Relaxed structures: amorphous Si88Ca12 oxynitride with 17% N

A learned potential made each cell by melting and quenching, and DFT then relaxed it at 0 K.

A cell of the glass, with its volume free (Ca4N10O51Si31), relaxed in r2SCAN+rVV10:
96
Lattice="10.8487 0 0 0 10.8487 0 0 0 10.8487" pbc="T T T"
O 1.235 8.869 0.298
Si 6.959 10.072 0.287
O 8.189 9.141 0.947
Si 10.044 1.731 1.081
O 6.949 4.719 1.087
Si 2.436 9.639 1.118
O 8.861 2.801 1.262
O 3.134 5.867 1.328
N 5.834 10.313 1.514
O 9.75 0.213 1.573
Si 8.334 4.239 1.84
O 9.294 5.485 1.846
O 1.934 0.011 2.039
O 0.4 2.085 2.103
N 3.325 8.569 2.112
Si 9 9.822 2.235
Si 4.85 9.254 2.466
Si 2.856 6.919 2.557
O 1.232 6.907 2.843
O 9.926 8.618 2.77
Si 6.338 0.197 3.026
Ca 7.958 6.817 2.953
O 5.805 8.038 3.017
Si 1.207 1.038 3.063
O 6.475 1.774 3.101
O 7.85 10.357 3.284
O 7.698 4.013 3.372
O 4.976 3.955 3.518
Si 0.014 7.568 3.732
N 4.923 10.395 3.779
Si 6.375 3.2 3.857
N 3.9 6.474 3.875
O 2.121 1.945 4.008
O 0.4 0.111 4.169
Si 3.993 4.878 4.452
O 9.702 6.765 4.486
Si 5.28 7.359 4.457
O 2.501 4.342 4.588
O 0.874 8.452 4.778
O 6.618 6.578 4.852
Si 1.861 2.995 5.237
Si 1.042 9.953 5.304
Si 4.272 10.124 5.333
O 6.351 2.94 5.466
O 0.279 3.489 5.531
O 2.637 10.217 5.504
N 4.771 8.481 5.706
O 4.672 4.911 5.942
O 4.902 0.464 6.24
Ca 8.279 6.717 6.29
O 2.404 2.469 6.618
Si 5.703 3.886 6.646
O 0.18 10.026 6.682
Si 0.013 4.085 7.004
O 6.963 4.699 7.245
O 9.391 4.738 7.262
O 3.162 6.844 7.28
Si 4.454 7.86 7.284
O 1.077 5.221 7.435
O 8.736 8.679 7.41
Si 5.058 1.239 7.634
Si 9.788 9.837 7.723
N 5.018 2.946 7.877
O 9.41 0.535 8.066
O 10.812 2.832 8.091
O 5.764 7.187 8.097
Si 1.986 6.289 8.242
O 6.462 0.765 8.3
Si 8.149 4.367 8.335
N 4.292 9.005 8.502
O 3.852 0.762 8.63
Ca 1.985 2.023 8.726
O 1.067 7.554 8.735
Si 9.709 1.902 8.865
N 8.244 2.73 8.911
O 1.799 10.161 8.917
Si 3.421 10.178 9.218
O 10.238 9.354 9.289
Si 7.035 1.666 9.53
N 8.034 5.474 9.532
Si 4.687 3.351 9.63
O 2.47 5.584 9.6
Si 5.417 7.979 9.571
Si 0.925 8.936 9.551
Ca 8.502 7.751 9.703
O 6.45 9.283 9.84
O 3.234 3.003 10.105
N 5.05 4.965 10.095
O 10.451 1.661 10.325
O 5.877 2.439 10.326
O 4.096 7.452 10.423
Si 6.659 5.474 10.52
O 7.669 0.591 10.597
Si 3.69 5.886 10.64
O 6.483 7.105 10.687
O 3.451 10.247 10.842

A cell of the glass, with its volume free (Ca5N12O55Si34), relaxed in r2SCAN+rVV10:
106
Lattice="11.4383 0 0 0 11.4383 0 0 0 11.4383" pbc="T T T"
O 7.216 1.641 0.348
O 1.599 6.171 0.432
O 11.249 4.325 0.536
O 4.286 8.946 0.476
Si 5.961 0.547 0.57
Si 10.282 3.047 0.619
Si 7.435 3.183 0.833
Si 0.554 7.361 0.92
N 10.92 1.474 1.085
N 4.688 1.296 1.299
Si 4.702 2.961 1.293
N 1.446 8.733 1.319
O 8.92 3.409 1.43
O 6.752 10.866 1.532
Si 3.25 8.697 1.612
O 6.22 3.604 1.851
O 11.06 6.705 2.073
O 3.608 3.498 2.315
Si 10.632 0.586 2.504
O 9.261 11.151 2.512
O 2.937 10.175 2.588
N 3.491 7.41 2.668
Si 1.355 9.675 2.734
Ca 3.068 1.098 2.812
O 0.423 10.989 2.845
Si 7.662 11.166 2.876
Ca 4.692 5.421 3.031
O 10.846 4.331 3.406
Si 11.297 5.887 3.413
O 7.397 1.252 3.457
O 10.696 1.679 3.702
O 1.398 5.996 3.856
Si 2.377 7.333 3.895
O 1.309 8.645 4.014
O 7.225 10.143 4.021
Si 10.418 3.114 4.378
O 10.334 6.734 4.422
O 5.918 6.994 4.46
O 4.298 1.304 4.716
Si 7.551 2.226 4.74
O 8.822 3.207 4.674
O 6.222 3.122 4.873
O 3.882 4.228 4.92
Ca 7.794 8.298 5.056
Si 4.662 2.765 5.239
N 3.167 7.1 5.385
O 11.26 3.204 5.749
Si 4.862 7.156 5.654
Ca 5.774 11.008 5.672
O 10.355 9.005 5.813
Si 10.606 7.398 5.855
O 7.639 1.254 6.086
O 5.134 8.584 6.427
O 0.557 6.946 6.5
O 9.968 0.05 6.574
Si 3.878 4.652 6.566
O 9.223 6.882 6.578
N 5.121 5.824 6.762
Si 2.168 6.849 6.773
N 4.328 3.036 6.911
O 7.276 9.657 6.889
Si 10.652 10.082 7.04
O 2.505 5.28 7.181
Si 8.797 0.975 7.257
Si 10.854 3.287 7.326
O 0.804 10.082 7.335
O 9.565 2.349 7.59
O 10.34 4.777 7.62
Si 6.204 8.794 7.685
O 2.57 8.002 7.802
O 7.746 5.124 7.87
Si 9.191 5.865 7.865
N 5.086 0.371 8.003
Si 6.269 5.823 8.006
Si 4.515 2.006 8.227
O 0.726 2.892 8.169
O 6.73 7.362 8.223
O 9.789 9.669 8.329
Si 1.765 9.293 8.488
N 8.05 0.35 8.681
O 3.13 2.041 9.043
O 5.369 9.311 8.957
N 5.934 2.445 9.143
O 9.613 6.846 9.078
Si 6.445 0.781 9.152
O 0.567 8.405 9.212
N 2.816 10.31 9.235
Si 4.401 10.654 9.231
O 5.527 5.15 9.274
Si 1.651 2.489 9.442
Si 8.975 10.482 9.486
O 0.381 5.768 9.683
Si 11.057 7.224 9.736
Si 5.874 3.823 10.136
O 0.934 1.242 10.186
O 1.84 3.753 10.447
O 8.131 9.52 10.365
O 10.17 11.214 10.352
N 5.648 11.333 10.442
O 10.064 2.513 10.508
Si 10.894 1.099 10.814
O 7.278 4.098 10.931
Si 0.944 4.976 10.979
O 4.694 3.682 11.245
Ca 6.278 8.973 11.154
O 10.813 7.617 11.276

A cell of the glass, with its volume free (Ca4N10O51Si31), relaxed in r2SCAN+rVV10:
96
Lattice="10.7736 0 0 0 10.7736 0 0 0 10.7736" pbc="T T T"
Si 10.317 5.651 0.218
O 4.57 0.05 0.357
O 1.027 2.508 0.444
Si 7.366 5.382 0.504
O 0.39 6.973 0.495
O 2.15 8.832 0.545
O 0.434 0.156 0.939
O 8.89 8.636 0.866
Si 10.538 1.663 1.04
Si 2.347 3.301 1.033
O 3.595 2.217 1.069
O 6.802 2.037 1.298
O 6.322 9.124 1.252
O 7.005 6.636 1.462
O 10.392 4.831 1.582
Si 1.485 9.861 1.615
Si 3.974 0.74 1.666
O 7.926 4.31 1.72
Si 7.513 8.117 1.662
Si 9.541 9.232 2.263
O 2.691 10.736 2.27
O 9.011 10.76 2.413
N 9.913 2.341 2.485
N 2.132 3.989 2.492
Si 9.373 3.98 2.493
N 0.437 9.016 2.692
O 5.18 0.774 2.781
Si 6.267 2.056 2.817
Si 2.174 5.498 2.938
O 3.5 6.38 3.013
N 8.324 8.331 3.168
Si 9.156 1.18 3.54
O 5.268 3.13 3.543
O 0.932 6.346 3.495
O 4.907 8.596 3.724
N 7.558 1.825 3.905
O 9.563 4.457 4.046
Si 0.878 7.929 3.978
Si 3.899 7.498 4.174
O 2.393 8.169 4.534
Ca 6.076 10.129 4.483
Si 8.694 8.069 4.77
O 10.322 8.015 4.917
N 9.721 0.763 5.018
Si 5.047 2.939 5.165
O 4.627 6.552 5.329
O 8.057 6.781 5.506
O 4.996 1.338 5.628
Si 7.693 2.301 5.61
O 3.892 3.964 5.636
Si 10.1 4.115 5.552
O 8.11 9.35 5.599
O 0.791 3.494 5.795
O 6.457 3.365 5.857
O 8.913 3.197 6.182
Si 8.888 10.71 6.178
Si 4.06 5.422 6.351
N 7.471 0.917 6.613
O 10.002 5.392 6.583
O 2.624 6.094 6.683
Si 8.727 6.347 6.918
O 5.55 9.873 6.92
O 1.004 8.105 7.03
Si 5.77 0.755 7.063
O 2.18 1.523 7.289
Si 1.3 2.833 7.256
O 9.897 10.125 7.355
Si 2.31 7.365 7.636
O 4.965 5.117 7.7
O 3.589 8.37 7.683
O 7.686 5.45 7.789
O 9.269 7.596 7.775
O 6.081 7.379 7.914
Si 10.494 8.673 7.908
Si 5.141 8.694 7.986
O 10.751 2.494 8.142
O 2.104 4.067 8.084
O 5.18 1.408 8.342
Si 6.231 5.856 8.514
Ca 9.043 3.672 8.667
Ca 0.844 0.535 8.774
N 2.068 6.722 9.225
Si 1.839 5.002 9.363
N 0.38 9.027 9.378
Ca 4.963 3.214 9.51
O 5.398 9.15 9.493
O 7.264 2.752 9.618
O 0.249 4.826 9.776
N 6.194 5.27 10.075
Si 1.253 7.932 10.248
O 7.168 0.148 10.338
O 8.79 5.709 10.477
O 2.772 4.315 10.553
Si 7.637 1.657 10.691
O 9.297 1.69 10.745
Si 5.896 10.005 10.733

A cell of the glass, with its volume free (Ca4N10O51Si31), relaxed in r2SCAN+rVV10:
96
Lattice="10.9877 0 0 0 10.9877 0 0 0 10.9877" pbc="T T T"
Si 9.714 2.364 0.077
Si 1.311 1.124 0.426
O 5.781 0.092 0.567
Si 5.734 1.702 0.753
N 2.348 8.969 0.784
O 2.712 1.737 0.945
O 7.174 2.352 1.024
Si 2.815 7.316 1.197
O 4.454 7.089 1.387
O 10.69 7.218 1.357
N 9.702 1.975 1.642
O 0.927 0.114 1.658
Ca 8.358 7.138 1.772
O 4.936 1.993 2.133
Si 1.991 9.955 2.162
Si 8.206 1.968 2.283
Si 3.472 1.384 2.356
N 3.454 10.696 2.742
O 7.726 0.505 2.841
N 2.451 6.864 2.796
O 9.183 5.458 2.929
Si 4.12 6.96 3.039
Ca 0.343 6.206 3.307
O 2.724 2.193 3.526
O 7.978 3.03 3.506
O 1.3 9.328 3.525
O 4.67 8.341 3.721
O 7.73 8.861 3.662
O 4.86 5.72 3.757
Si 8.519 4.474 3.998
Si 4.384 9.918 4.026
Si 7.287 10.519 4.018
N 5.743 10.687 4.611
O 7.247 5.237 4.654
Si 1.952 1.898 4.897
O 0.776 2.987 4.903
Si 5.698 5.183 5.016
Si 1.68 9.911 5.009
O 1.226 0.47 5.113
O 9.791 7.823 5.089
O 9.59 4.311 5.213
Si 8.394 8.699 5.176
O 3.28 9.912 5.288
N 8.49 10.427 5.337
O 5.184 3.694 5.444
O 0.971 6.369 5.87
Si 10.559 3.275 5.984
O 3.13 2.028 6.061
O 0.901 9.015 6.106
O 9.73 1.874 6.198
Si 0.026 7.676 6.196
O 7.34 8.063 6.238
O 2.935 4.634 6.293
O 5.497 6.128 6.317
Si 3.955 3.386 6.449
Si 8.947 0.513 6.556
Ca 5.324 0.104 6.928
Si 1.521 5.157 6.908
Si 6.031 7.467 7.019
O 4.739 8.492 7.103
N 0.358 4.018 7.268
O 7.615 0.922 7.556
O 10.309 7.442 7.587
O 9.644 10.712 7.838
O 4.569 3.041 7.919
O 1.997 5.775 8.374
O 8.682 5.434 8.506
O 6.433 7.163 8.539
Si 4.132 8.783 8.649
Si 9.504 6.807 8.805
O 2.555 9.196 8.8
Si 8.544 0.379 8.888
N 5.092 10.048 9.107
O 6.666 3.963 9.266
Si 5.097 3.588 9.381
O 4.06 7.302 9.355
Ca 0.406 4.192 9.498
O 8.617 7.967 9.477
Si 3.068 6.066 9.593
O 9.267 1.482 9.765
O 4.013 4.747 9.787
Si 7.952 4.774 9.88
O 10.593 6.239 9.885
O 7.654 10.511 9.858
Si 7.143 7.376 9.993
O 0.382 8.624 10.111
O 1.5 0.116 10.154
Si 1.744 9.505 10.184
O 5.033 2.372 10.436
Si 6.169 10.055 10.356
O 9.208 3.846 10.476
O 0.428 2.366 10.801
N 7.468 6.01 10.894
N 2.019 6.426 10.916
Si 0.42 7.2 10.925
O 6.512 8.548 10.943

A cell of the glass, with its volume free (Ca5N12O53Si33), relaxed in r2SCAN+rVV10:
103
Lattice="11.0933 0 0 0 11.0933 0 0 0 11.0933" pbc="T T T"
O 0.818 0.418 0.049
Si 5.569 10.402 0.225
O 0.304 6.927 0.431
O 1.375 3.018 0.601
O 4.813 6.641 0.597
N 8.723 9.507 0.685
N 5.209 0.937 0.812
O 10.132 2.209 0.858
Si 3.382 6.029 0.961
Si 2.891 3.227 1.115
N 1.408 9.341 1.18
Si 7.391 8.687 1.308
Si 1.062 7.741 1.604
Ca 10.283 10.723 1.648
O 2.616 7.159 1.829
N 6.163 9.927 1.838
O 3.144 4.668 1.858
O 7.339 7.314 2.197
O 3.172 2.166 2.271
Si 10.248 2.906 2.335
O 10.724 4.453 2.334
Si 5.754 0.434 2.412
Ca 3.408 9.246 2.835
O 8.746 2.804 2.907
O 0.025 1.66 3.053
N 0.269 7.317 3.061
O 4.425 0.222 3.379
O 6.627 1.443 3.361
Si 10.689 5.706 3.467
O 2.004 0.152 3.632
O 8.787 0.181 3.619
Si 3.188 1.309 3.647
Si 8.026 7.194 3.648
O 8.719 8.657 3.656
O 9.096 5.993 3.767
Si 8.156 1.665 3.88
O 4.692 5.553 4.123
N 10.879 10.015 4.124
Si 0.498 0.49 4.156
Si 0.447 8.397 4.449
Ca 2.723 4.632 4.55
Si 9.16 9.918 4.562
O 0.398 5.04 4.67
O 2.103 8.57 4.704
O 6.903 7.091 4.824
N 2.964 2.236 4.975
Si 5.379 6.498 5.157
O 8.686 2.151 5.361
O 4.469 7.889 5.394
O 0.125 1.213 5.537
O 10.795 7.815 5.702
Si 2.911 7.773 5.963
N 8.413 9.822 6.007
O 2.387 6.287 6.125
Si 9.994 1.915 6.334
Si 3.057 1.526 6.483
O 5.674 5.905 6.649
Ca 0.078 5.953 6.714
O 2.574 11.058 6.769
O 4.629 1.566 6.899
O 10.747 3.241 7.049
Ca 7.309 7.873 7.219
O 2.767 8.581 7.373
Si 8.345 10.723 7.368
O 6.907 0.391 7.503
N 9.524 0.865 7.573
O 2.101 2.27 7.567
O 8.691 6.198 7.648
Si 5.425 0.687 7.993
Si 3.044 10.053 7.976
Si 0.826 2.971 8.22
Si 5.368 5.647 8.235
O 4.631 10.365 8.194
O 3.98 4.798 8.408
O 6.465 4.519 8.679
O 8.421 9.654 8.666
O 1.548 4.212 8.957
N 5.435 7.14 8.952
Si 9.454 1.563 9.109
O 8.224 2.587 9.097
Si 9.173 6.094 9.145
O 10.883 6.294 9.053
O 5.336 1.587 9.318
N 10.995 2.245 9.431
O 2.349 10.266 9.45
Si 3.025 4.433 9.629
Si 7.436 3.832 9.742
O 0.203 9.023 9.891
O 8.62 4.893 10.096
O 9.126 7.43 10.108
O 9.233 0.418 10.231
Si 10.756 7.523 10.173
O 6.735 10.63 10.234
Si 8.305 10.146 10.268
Si 5.311 7.695 10.497
O 2.699 5.688 10.622
N 3.764 3.216 10.738
Si 1.314 9.973 10.689
Si 5.229 2.263 10.76
O 4.532 9.198 10.858
Si 0.358 1.975 11.015
O 6.534 3.243 10.98
O 6.768 8.108 11.018

A cell of the glass, with its volume free (Ca4N10O53Si32), relaxed in r2SCAN+rVV10:
99
Lattice="10.9825 0 0 0 10.9825 0 0 0 10.9825" pbc="T T T"
O 0.644 10.316 0.031
Si 10.769 8.924 0.148
O 4.127 10.685 0.111
Si 8.954 1.34 0.198
O 10.786 4.431 0.25
Si 2.36 7.414 0.651
O 5.715 7.712 0.726
O 2.503 4.152 0.776
O 0.824 2.003 0.945
O 8.777 2.783 0.944
Si 0.976 3.599 1.012
N 9.285 0.269 1.49
O 10.127 8.703 1.647
N 2.749 8.806 1.587
Si 3.769 10.171 1.601
O 7.604 8.888 2.005
N 2.087 6.521 2.08
Si 6.075 8.391 2.15
Si 8.944 9.721 2.187
O 3.077 0.461 2.322
Si 2.541 4.905 2.296
Ca 10.582 6.297 2.341
O 5.147 9.697 2.356
Si 8.642 3.259 2.494
O 0.983 4.141 2.584
O 9.166 4.697 2.845
Si 10.041 0.706 3.026
O 7.155 2.916 3.046
Si 2.254 8.072 3.109
O 0.63 0.573 3.238
O 9.648 2.238 3.394
O 3.589 4.538 3.379
O 6.023 7.35 3.455
O 0.629 8.048 3.567
Si 2.166 0.272 3.67
N 9.272 10.357 3.762
N 2.479 9.694 4.177
O 5.034 2.188 4.329
O 3.17 7.383 4.375
Si 6.541 2.66 4.511
Ca 10.917 3.879 4.593
O 2.494 1.479 4.707
O 10.893 6.011 4.809
O 7.435 8.927 4.835
Si 6.815 7.472 4.895
Si 0.152 7.551 5.079
O 7.843 6.24 5.159
Si 8.852 9.605 5.212
O 7.443 1.606 5.341
Ca 4.282 5.305 5.268
Si 3.874 1.922 5.449
O 6.532 4.069 5.393
Si 2.707 8.62 5.43
O 9.836 8.392 5.561
Si 7.694 4.955 6.149
O 1.333 8.008 6.087
O 4.432 0.568 6.18
O 3.677 3.234 6.333
O 9.095 4.155 6.27
O 5.96 7.405 6.291
O 8.554 10.529 6.495
Si 8.036 1.057 6.747
O 0.534 3.352 6.733
N 3.713 8.881 6.72
O 9.433 1.76 7.119
O 3.45 6.096 7.216
Si 4.501 10.313 7.18
Si 10.044 3.229 7.307
O 6.045 9.817 7.435
O 7.16 5.272 7.647
Si 6.256 8.228 7.727
Ca 2.322 4.203 7.832
O 6.935 1.408 7.892
Si 3.563 7.563 7.861
O 10.498 7.705 8.344
O 7.754 7.984 8.296
O 3.792 10.773 8.545
O 2.215 7.916 8.67
N 5.021 7.76 8.823
O 9.824 3.616 8.855
N 0.785 5.48 8.996
Si 0.878 7.128 9.09
Si 9.082 7.587 9.139
Si 7.349 5.081 9.276
Si 6.622 1.949 9.398
O 7.104 3.493 9.543
O 5.01 1.781 9.722
Si 10.365 4.911 9.687
N 8.879 5.908 9.681
Si 3.785 0.676 9.863
O 2.206 1.233 9.945
O 10.24 1.274 10.128
O 6.124 5.752 10.108
O 9.37 8.759 10.267
O 7.559 1.058 10.397
Si 5.122 7.006 10.362
Si 0.762 0.919 10.698
O 3.552 6.726 10.736
N 0.839 7.631 10.792
